Relaxed structures from a DFT study of a stack of SiO2 on GaN(1-100)

They can include metastable forms and reference structures, such as a clean host or a free molecule. Learned potentials proposed many of the starting structures, and made any amorphous part.

A periodic cell (Ga80H4N80O70Si35), relaxed in r2SCAN:
269
Lattice="12.7344 0 0 0 10.3688 0 -0.7418 0.9081 25.2844" pbc="T T T"
N 10.896 4.709 0.412
Ga 10.908 2.736 0.593
N 4.576 4.846 0.629
Ga 1.395 8.048 0.607
N 10.855 9.895 0.645
N 1.466 10.038 0.6
Ga 1.407 2.8 0.686
N 7.715 4.616 0.696
N 1.399 4.753 0.669
Ga 10.935 7.941 0.65
Ga 7.742 8.021 0.693
Ga 4.596 2.888 0.803
Ga 4.553 8.066 0.806
N 4.625 10.02 0.829
Ga 7.735 2.704 0.947
N 7.701 9.99 0.904
Ga 12.523 0.242 1.496
Ga 9.34 5.367 1.544
Ga 12.484 5.428 1.469
N 12.514 2.192 1.573
Ga 2.97 5.485 1.596
N 9.345 7.316 1.626
N 12.551 7.38 1.588
Ga 9.351 0.216 1.724
Ga 2.988 0.287 1.694
N 2.985 2.237 1.684
N 9.409 2.16 1.726
Ga 6.173 5.431 1.653
N 2.922 7.426 1.675
N 6.163 7.374 1.685
Ga 6.152 0.271 1.839
N 6.115 2.21 1.834
N 12.506 4.789 3.348
Ga 12.512 2.827 3.414
N 2.973 4.814 3.435
N 9.35 4.778 3.417
Ga 12.533 8.01 3.424
N 12.53 9.975 3.374
Ga 9.375 2.825 3.521
Ga 2.969 2.858 3.504
N 6.154 4.805 3.494
Ga 2.943 8.029 3.504
Ga 6.161 8.003 3.524
Ga 9.353 7.974 3.465
N 9.354 9.931 3.526
N 2.968 9.986 3.501
Ga 6.151 2.856 3.609
N 6.151 9.952 3.612
Ga 1.353 5.432 4.339
Ga 10.947 5.422 4.345
Ga 10.965 0.226 4.381
Ga 1.354 0.253 4.372
N 1.358 2.208 4.379
N 7.778 2.19 4.448
N 10.964 2.183 4.411
Ga 4.549 5.446 4.402
Ga 7.771 5.425 4.39
N 1.357 7.383 4.414
N 4.541 7.391 4.425
N 7.765 7.369 4.421
N 10.959 7.371 4.389
Ga 7.773 0.23 4.455
Ga 4.542 0.251 4.459
N 4.539 2.205 4.459
Ga 1.363 2.838 6.218
Ga 10.942 2.831 6.237
N 1.364 4.793 6.191
N 4.559 4.798 6.239
N 7.763 4.787 6.232
N 10.938 4.787 6.198
Ga 10.957 8.01 6.233
N 1.368 9.975 6.213
N 10.952 9.964 6.223
Ga 4.553 2.844 6.275
Ga 7.768 2.833 6.271
Ga 1.371 8.02 6.251
Ga 4.547 8.02 6.268
Ga 7.759 8.012 6.259
N 4.546 9.97 6.275
N 7.76 9.963 6.277
N 2.95 2.197 7.146
Ga 2.951 5.434 7.138
Ga 12.518 5.428 7.147
N 6.163 2.197 7.164
N 9.358 2.193 7.183
N 12.52 2.192 7.156
Ga 6.165 5.429 7.151
Ga 9.358 5.422 7.153
N -0.199 7.38 7.204
N 2.953 7.386 7.202
N 6.149 7.379 7.168
N 9.367 7.374 7.157
Ga -0.206 10.606 7.158
Ga 2.947 10.611 7.163
Ga 6.151 10.609 7.163
Ga 9.365 10.606 7.158
Ga -0.225 2.836 8.982
Ga 2.959 2.837 8.968
Ga 6.166 2.841 8.993
Ga 9.344 2.834 9.022
N -0.221 4.792 8.99
N 2.953 4.795 8.971
N 6.17 4.794 8.992
N 9.353 4.784 8.996
Ga 6.142 8.016 9.007
Ga 9.371 8.016 8.988
N -0.205 9.965 8.991
N 2.954 9.97 8.992
N 6.145 9.966 8.985
N 9.354 9.972 8.991
Ga -0.18 8.017 9.058
Ga 2.955 8.025 9.059
N 1.368 2.176 9.861
N 4.564 2.185 9.864
N 10.933 2.199 9.943
Ga 4.557 5.441 9.875
Ga 7.769 5.406 9.935
Ga 1.369 5.455 9.909
N 7.765 7.359 9.861
Ga 1.378 10.581 9.938
Ga 4.549 10.593 9.909
Ga 7.738 10.624 9.876
Ga 10.946 10.608 9.912
N 7.741 2.211 9.952
Ga 10.93 5.412 9.951
N 4.549 7.39 9.981
N 10.953 7.366 9.952
N 1.4 7.399 10.081
Ga 1.375 2.869 11.638
Ga 7.773 8.033 11.646
Ga 4.55 2.845 11.663
N 1.359 4.831 11.719
N 4.56 4.803 11.679
N 4.53 9.958 11.729
N 7.721 9.979 11.675
N 10.947 9.952 11.727
Ga 7.713 2.834 11.814
Ga 10.94 2.848 11.78
N 7.786 4.776 11.796
N 10.906 4.795 11.803
Ga 4.573 8.024 11.848
Ga 10.957 8.003 11.774
N 1.384 9.932 11.762
Ga 1.41 8.012 12.018
N 2.949 2.226 12.52
N -0.165 2.145 12.614
N 9.336 2.147 12.646
N 6.249 7.333 12.612
Ga 9.325 10.583 12.596
N 6.088 2.139 12.72
Ga 2.982 5.413 12.655
Ga 6.146 5.377 12.653
N 9.321 7.42 12.652
Ga -0.204 10.545 12.697
Ga 6.133 10.545 12.667
Ga 2.959 10.614 12.722
Ga -0.216 5.367 12.753
Ga 9.342 5.439 12.811
N -0.244 7.321 12.91
N 3.099 7.368 13.112
H 9.364 2.422 13.63
Si 0.034 2.758 14.247
Si 2.893 2.862 14.164
O 2.882 4.449 14.158
O 5.99 4.409 14.184
O 6.094 9.537 14.192
O 9.163 9.774 14.194
H 2.884 10.28 14.198
Si 5.757 2.836 14.326
O -0.193 4.34 14.258
Si 6.372 7.965 14.259
Si 9.218 8.178 14.26
O -0.227 9.614 14.274
Si 12.151 8.073 14.518
O 9.465 5.03 14.587
O 1.506 2.298 14.784
O 4.272 2.353 14.822
Si 3.631 7.478 14.894
O 7.83 7.597 14.894
O 10.605 7.75 14.947
O 5.211 7.076 14.951
O 11.646 1.922 15.055
O 6.676 2.145 15.425
O 3.684 8.916 15.688
O 0.169 7.378 15.759
O 2.853 6.445 15.857
Si 9.36 4.712 16.161
O 7.899 4.134 16.511
Si 11.368 2.295 16.599
O 10.384 3.544 16.606
Si 7.271 2.697 16.818
O 8.252 1.476 17.136
O 9.611 5.884 17.244
O 0.04 2.721 17.26
Si 3.899 9.171 17.293
O 10.781 1.036 17.421
Si 0.1 7.593 17.378
Si 2.788 6.42 17.49
O 0.404 9.173 17.567
O 2.8 10.305 17.664
O 1.245 6.594 17.946
O 3.632 7.716 17.976
O 5.293 9.637 18.002
O 6.293 2.945 18.061
Si 9.36 1.081 18.2
O 3.423 5.102 18.172
O 11.48 7.302 18.189
Si 1.436 9.995 18.485
Si 10.118 6.546 18.623
Si 0.429 2.511 18.813
O 9.03 10.028 18.811
O 0.808 0.971 19.075
O 1.639 3.474 19.129
O 8.937 7.515 19.143
O 9.399 2.245 19.328
Si 3.106 4.021 19.349
O 4.147 2.798 19.376
Si 5.735 2.56 19.518
Si 5.63 9.851 19.602
O 11.937 2.945 19.75
O 1.823 9.006 19.678
Si 8.553 8.903 19.849
O 6.048 1.022 19.851
O 10.438 5.604 19.928
O 6.937 8.982 20.053
Si 10.587 2.397 20.424
O 4.306 9.559 20.514
O 6.38 3.435 20.728
O 3.147 4.661 20.823
Si 2.91 8.772 20.829
O 3.296 7.224 20.891
O 10.889 0.911 20.951
O 8.165 5.339 21.153
O 5.482 5.845 21.222
O 9.422 9.096 21.221
Si 9.766 5.085 21.32
O 10.085 3.501 21.485
Si 6.688 4.8 21.535
Si 3.882 5.892 21.525
O 12.061 8.988 21.776
Si 10.714 9.912 21.793
O 2.067 9.146 22.147
O 10.353 5.772 22.702
Si 0.586 9.291 22.79
O 3.481 5.81 23.104
O 0.321 10.88 23.112
O 6.694 4.681 23.16
O 10.535 10.43 23.309
O 2.635 0.897 23.845
O 8.217 11.051 23.823
O 8.272 6.605 23.939
O 5.434 11.082 23.888
Si 9.879 6.471 24.097
O 5.633 6.826 24.129
Si 6.899 5.855 24.247
O 0.55 8.432 24.156
Si 9.751 1.042 24.285
Si 1.1 1.294 24.26
O 10.098 2.607 24.363
O 0.791 2.858 24.366
Si 4.041 6.634 24.366
O 10.438 7.933 24.365
Si 6.867 1.179 24.546
Si 4.035 1.311 24.503
O 4.081 2.907 24.544
O 3.481 8.116 24.519
H 7.05 8.732 24.47
O 6.962 2.752 24.665
H 0.689 6 24.987

A periodic cell (Ga80H4N80O70Si35), relaxed in HSE06:
269
Lattice="12.7344 0 0 0 10.3688 0 -0.7418 0.9081 25.2844" pbc="T T T"
N 10.895 4.703 0.422
Ga 10.906 2.729 0.599
N 4.574 4.837 0.635
Ga 1.393 8.046 0.608
N 1.463 10.037 0.608
Ga 1.405 2.795 0.694
N 7.715 4.61 0.703
N 1.397 4.747 0.677
Ga 10.933 7.936 0.658
Ga 7.738 8.018 0.702
N 10.852 9.89 0.652
Ga 4.594 2.879 0.809
Ga 4.551 8.056 0.808
N 4.622 10.011 0.834
Ga 7.732 2.697 0.945
N 7.697 9.987 0.91
Ga 12.52 0.239 1.502
Ga 9.339 5.363 1.547
Ga 12.483 5.425 1.475
N 12.511 2.189 1.579
Ga 2.969 5.48 1.599
N 9.343 7.312 1.63
N 12.551 7.378 1.592
Ga 9.347 0.212 1.726
Ga 2.986 0.282 1.696
N 2.982 2.233 1.689
N 9.404 2.157 1.728
Ga 6.171 5.425 1.655
N 2.92 7.422 1.676
N 6.159 7.369 1.69
Ga 6.147 0.268 1.841
N 6.113 2.206 1.837
Ga 12.511 2.823 3.418
N 2.972 4.811 3.438
N 9.349 4.775 3.42
N 12.505 4.787 3.353
Ga 12.533 8.007 3.427
N 12.528 9.972 3.378
Ga 9.372 2.822 3.523
Ga 2.968 2.854 3.507
N 6.154 4.802 3.496
Ga 2.942 8.025 3.504
Ga 6.159 7.999 3.527
Ga 9.351 7.971 3.468
N 9.352 9.929 3.527
N 2.966 9.982 3.503
Ga 6.15 2.852 3.61
N 6.149 9.949 3.613
Ga 1.352 5.429 4.342
Ga 10.946 5.419 4.348
Ga 1.353 0.249 4.373
Ga 10.963 0.223 4.382
N 1.357 2.206 4.381
N 7.776 2.187 4.449
N 10.962 2.181 4.412
Ga 4.548 5.442 4.403
Ga 7.77 5.422 4.392
N 1.356 7.38 4.415
N 4.54 7.388 4.426
N 7.764 7.366 4.422
N 10.958 7.369 4.39
Ga 4.54 0.247 4.46
Ga 7.771 0.227 4.455
N 4.538 2.202 4.46
Ga 1.363 2.835 6.219
Ga 10.941 2.829 6.237
N 1.364 4.792 6.193
N 4.559 4.796 6.24
N 7.763 4.785 6.233
N 10.938 4.786 6.2
Ga 10.956 8.008 6.234
N 1.368 9.974 6.214
N 10.951 9.962 6.224
Ga 4.553 2.841 6.275
Ga 7.767 2.831 6.272
Ga 1.371 8.017 6.251
Ga 4.546 8.017 6.268
Ga 7.759 8.009 6.259
N 4.546 9.968 6.275
N 7.76 9.961 6.277
N 2.95 2.196 7.147
Ga 2.951 5.432 7.138
Ga 12.518 5.426 7.147
N 6.163 2.195 7.164
N 9.358 2.192 7.182
N 12.52 2.191 7.155
Ga 6.165 5.426 7.151
Ga 9.358 5.42 7.153
N -0.199 7.378 7.203
N 2.952 7.385 7.201
N 6.149 7.377 7.167
N 9.366 7.372 7.156
Ga -0.206 10.604 7.157
Ga 2.947 10.609 7.162
Ga 6.151 10.606 7.162
Ga 9.364 10.604 7.157
Ga -0.223 2.835 8.98
Ga 2.96 2.835 8.968
Ga 6.166 2.839 8.992
Ga 9.344 2.833 9.02
N -0.22 4.792 8.99
N 2.954 4.794 8.97
N 6.171 4.793 8.991
N 9.354 4.783 8.996
Ga 6.143 8.014 9.005
Ga 9.371 8.014 8.986
N -0.205 9.964 8.989
N 2.955 9.969 8.99
N 6.145 9.965 8.983
N 9.354 9.97 8.988
Ga -0.18 8.015 9.055
Ga 2.956 8.024 9.057
N 1.369 2.177 9.86
N 4.566 2.184 9.864
N 7.741 2.21 9.949
N 10.935 2.199 9.939
Ga 4.558 5.439 9.873
Ga 7.769 5.405 9.934
Ga 10.93 5.411 9.949
Ga 1.37 5.453 9.906
N 7.765 7.358 9.858
N 10.954 7.366 9.949
Ga 1.379 10.58 9.934
Ga 4.551 10.592 9.905
Ga 7.738 10.622 9.871
Ga 10.947 10.607 9.907
N 4.55 7.389 9.977
N 1.4 7.398 10.077
Ga 1.376 2.87 11.636
Ga 7.773 8.033 11.642
Ga 4.554 2.844 11.664
N 1.361 4.832 11.715
N 4.562 4.801 11.675
N 4.532 9.957 11.724
N 7.722 9.978 11.669
N 10.949 9.952 11.721
Ga 7.714 2.832 11.811
Ga 10.942 2.847 11.775
N 7.788 4.775 11.795
N 10.906 4.796 11.802
Ga 4.576 8.023 11.842
Ga 10.958 8.004 11.771
N 1.385 9.931 11.757
Ga 1.411 8.011 12.012
N 2.95 2.226 12.515
N -0.164 2.146 12.611
N 9.338 2.145 12.636
Ga 6.147 5.375 12.648
N 6.251 7.331 12.604
N 9.321 7.421 12.644
Ga 9.326 10.58 12.587
N 6.092 2.138 12.72
Ga -0.213 5.368 12.747
Ga 2.985 5.409 12.652
Ga -0.202 10.545 12.689
Ga 6.135 10.544 12.66
Ga 2.961 10.613 12.713
Ga 9.342 5.441 12.81
N -0.242 7.322 12.904
N 3.103 7.367 13.1
H 9.367 2.415 13.619
O 2.885 4.443 14.15
Si 0.04 2.761 14.241
Si 2.894 2.859 14.156
O -0.183 4.34 14.246
O 5.986 4.403 14.174
Si 6.374 7.964 14.248
Si 9.217 8.18 14.249
O 6.096 9.533 14.18
O 9.161 9.773 14.181
H 2.885 10.278 14.195
Si 5.755 2.835 14.325
O -0.228 9.613 14.261
Si 12.148 8.077 14.509
O 9.46 5.048 14.59
O 1.509 2.298 14.776
O 4.272 2.349 14.812
O 5.213 7.076 14.937
Si 3.637 7.481 14.88
O 7.83 7.602 14.883
O 10.605 7.757 14.931
O 11.653 1.934 15.054
O 6.663 2.159 15.44
O 3.695 8.913 15.679
O 2.852 6.449 15.836
O 0.159 7.39 15.755
Si 9.354 4.724 16.159
O 7.894 4.148 16.504
Si 11.364 2.31 16.594
O 10.379 3.554 16.59
Si 7.262 2.719 16.826
O 8.24 1.501 17.154
O 0.026 2.733 17.268
O 9.602 5.882 17.256
Si 3.898 9.161 17.284
O 10.769 1.048 17.401
Si 0.096 7.587 17.374
Si 2.785 6.415 17.466
O 0.401 9.161 17.584
O 2.794 10.29 17.644
O 1.245 6.587 17.923
O 3.63 7.706 17.958
O 5.283 9.628 18.006
O 6.292 2.98 18.072
O 3.416 5.097 18.146
Si 9.362 1.096 18.197
O 11.482 7.287 18.185
Si 1.443 9.988 18.482
Si 10.115 6.551 18.627
Si 0.436 2.508 18.811
O 9.033 10.043 18.802
O 0.816 0.968 19.057
O 1.652 3.462 19.118
O 8.944 7.533 19.139
O 9.426 2.25 19.329
Si 3.103 4.04 19.342
O 4.159 2.834 19.403
Si 5.741 2.578 19.525
Si 5.63 9.863 19.599
O 1.848 9.012 19.678
O 6.043 1.035 19.829
O 11.961 2.94 19.767
Si 8.557 8.921 19.84
O 10.431 5.621 19.938
O 6.943 9.003 20.044
Si 10.604 2.405 20.43
O 4.315 9.586 20.523
O 6.4 3.426 20.743
O 3.114 4.711 20.801
Si 2.923 8.796 20.842
O 3.334 7.26 20.933
O 10.895 0.925 20.969
O 8.167 5.338 21.163
O 5.479 5.82 21.23
O 9.425 9.116 21.21
Si 9.767 5.092 21.327
O 10.099 3.512 21.483
Si 6.696 4.794 21.547
Si 3.883 5.901 21.533
O 12.059 9 21.781
Si 10.713 9.922 21.797
O 2.06 9.173 22.143
O 10.346 5.769 22.715
Si 0.583 9.303 22.793
O 3.488 5.796 23.11
O 0.313 10.885 23.125
O 6.709 4.683 23.17
O 10.522 10.426 23.314
O 8.211 11.045 23.837
O 2.628 0.896 23.858
O 5.427 11.074 23.899
O 8.273 6.608 23.959
Si 9.878 6.465 24.111
O 5.632 6.816 24.139
O 0.556 8.441 24.154
Si 9.744 1.035 24.294
Si 1.096 1.294 24.271
Si 6.903 5.855 24.258
O 10.089 2.597 24.375
O 0.789 2.855 24.377
Si 4.042 6.62 24.373
O 10.443 7.921 24.382
Si 4.03 1.303 24.511
O 3.481 8.097 24.528
H 7.038 8.732 24.472
Si 6.859 1.17 24.553
O 4.076 2.895 24.554
O 6.949 2.742 24.668
H 0.686 5.99 24.996
